Relaxed crystal structures

CaYGaO4 (Pnma), relaxed in r2SCAN+rVV10:
{"group": "Pnma", "cell": {"a": 11.318, "b": 6.538, "c": 5.274}, "sites": [["Ca", "4a", 0, 0, 0], ["Y", "4c", 0.2781, 0.25, 0.9963], ["Ga", "4c", 0.097, 0.25, 0.4408], ["O", "4c", 0.1004, 0.25, 0.7824], ["O", "4c", 0.4474, 0.25, 0.2073], ["O", "8d", 0.1701, 0.0318, 0.2701]]}

CaYGaGeO6 (Pc), relaxed in r2SCAN+rVV10:
{"group": "Pn", "cell": {"a": 5.255, "b": 5.4, "c": 7.481, "beta": 90.01}, "sites": [["Y", "2a", 0.986, 0.8102, 0.25], ["Ca", "2a", 0.0111, 0.7034, 0.7496], ["Ga", "2a", 0.4996, 0.7436, -0.0007], ["Ge", "2a", 0, 0.2545, -0.0004], ["O", "2a", 0.0802, 0.2256, 0.2442], ["O", "2a", 0.9069, 0.2718, 0.7546], ["O", "2a", 0.7147, 0.0455, 0.0412], ["O", "2a", 0.2951, 0.4454, 0.9524], ["O", "2a", 0.7042, 0.0336, 0.4551], ["O", "2a", 0.3084, 0.4555, 0.5468]]}

YGaF6 (R-3), relaxed in r2SCAN+rVV10:
{"group": "R-3", "cell": {"a": 5.142, "c": 14.302}, "sites": [["Ga", "3a", 0, 0, 0], ["Y", "3b", 0, 0, 0.5], ["F", "18f", 0.2903, 0.304, 0.0772]]}

SrYGaGeO6 (Pc), relaxed in r2SCAN+rVV10:
{"group": "Pn", "cell": {"a": 5.348, "b": 5.428, "c": 7.562, "beta": 89.95}, "sites": [["Y", "2a", 0.989, 0.8056, 0.25], ["Sr", "2a", 0.0055, 0.7287, 0.7494], ["Ga", "2a", 0.5014, 0.7404, -0.0003], ["Ge", "2a", 0.002, 0.256, -0.0011], ["O", "2a", 0.0547, 0.2268, 0.2442], ["O", "2a", 0.9121, 0.2608, 0.7544], ["O", "2a", 0.7355, 0.0266, 0.0293], ["O", "2a", 0.292, 0.4498, 0.9539], ["O", "2a", 0.726, 0.0161, 0.4663], ["O", "2a", 0.3061, 0.4599, 0.5439]]}

CaYGaGeO6 (Pm), relaxed in r2SCAN:
{"group": "Pm", "cell": {"a": 5.276, "b": 7.485, "c": 5.428, "beta": 89.93}, "sites": [["Y", "1a", 0.986, 0, 0.058], ["Y", "1b", 0.4802, 0.5, 0.4342], ["Ca", "1b", 0.0043, 0.5, 0.9543], ["Ca", "1a", 0.5101, 0, 0.5484], ["Ga", "2c", 0.4957, 0.2502, -0.0084], ["Ge", "2c", -0.003, 0.2498, 0.5039], ["O", "1a", 0.0819, 0, 0.4738], ["O", "1b", 0.8997, 0.5, 0.5234], ["O", "1a", 0.4053, 0, 0.9781], ["O", "1b", 0.5724, 0.5, 0.0246], ["O", "2c", 0.7153, 0.207, 0.2981], ["O", "2c", 0.2892, 0.2978, 0.6915], ["O", "2c", 0.1972, 0.2934, 0.2181], ["O", "2c", 0.808, 0.2026, 0.7918]]}

CaYGaGeO6 (Pm), relaxed in r2SCAN+rVV10:
{"group": "Pm", "cell": {"a": 5.263, "b": 7.468, "c": 5.412, "beta": 89.94}, "sites": [["Y", "1a", 0.986, 0, 0.058], ["Y", "1b", 0.4804, 0.5, 0.4349], ["Ca", "1b", 0.0043, 0.5, 0.9547], ["Ca", "1a", 0.5099, 0, 0.5488], ["Ga", "2c", 0.4957, 0.2502, -0.0078], ["Ge", "2c", -0.0031, 0.2498, 0.5043], ["O", "1a", 0.0816, 0, 0.4748], ["O", "1b", 0.9002, 0.5, 0.5233], ["O", "1a", 0.4056, 0, 0.979], ["O", "1b", 0.5724, 0.5, 0.0243], ["O", "2c", 0.7145, 0.2072, 0.2985], ["O", "2c", 0.2894, 0.2976, 0.692], ["O", "2c", 0.1968, 0.2932, 0.218], ["O", "2c", 0.8078, 0.2028, 0.7922]]}

CaYGaGeO6 (I41/a), relaxed in r2SCAN+rVV10:
{"group": "I4_1/a", "origin": 2, "cell": {"a": 12.484, "c": 12.509}, "sites": [["Ca", "16f", 0.1263, -0.005, 0.7569], ["Y", "8e", 0, 0.25, 0.3718], ["Y", "8d", 0, 0, 0.5], ["Ga", "8c", 0, 0, 0], ["Ga", "4a", 0, 0.25, 0.125], ["Ga", "4b", 0, 0.25, 0.625], ["Ge", "16f", 0.1249, 0.0095, 0.243], ["O", "16f", 0.032, 0.064, 0.3349], ["O", "16f", 0.0392, 0.9505, 0.1472], ["O", "16f", 0.2184, 0.1029, 0.1938], ["O", "16f", 0.2086, 0.9154, 0.3049], ["O", "16f", 0.9366, 0.1625, 0.5231], ["O", "16f", 0.8977, 0.2045, 0.2238]]}

CaYGaGeO6 (P21), relaxed in r2SCAN+rVV10:
{"group": "P2_1", "cell": {"a": 5.258, "b": 5.385, "c": 7.506, "beta": 90}, "sites": [["Y", "2a", 0.7392, 0.06, 0.0004], ["Ca", "2a", 0.7616, 0.9568, 0.5001], ["Ga", "2a", 0.2479, 0.0055, 0.7434], ["Ge", "2a", 0.753, 0.5043, 0.7461], ["O", "2a", 0.8367, 0.4814, 0.9962], ["O", "2a", 0.6688, 0.5263, 0.5067], ["O", "2a", 0.4637, 0.2997, 0.802], ["O", "2a", 0.0465, 0.6979, 0.7167], ["O", "2a", 0.4519, 0.2886, 0.1971], ["O", "2a", 0.058, 0.7085, 0.2848]]}
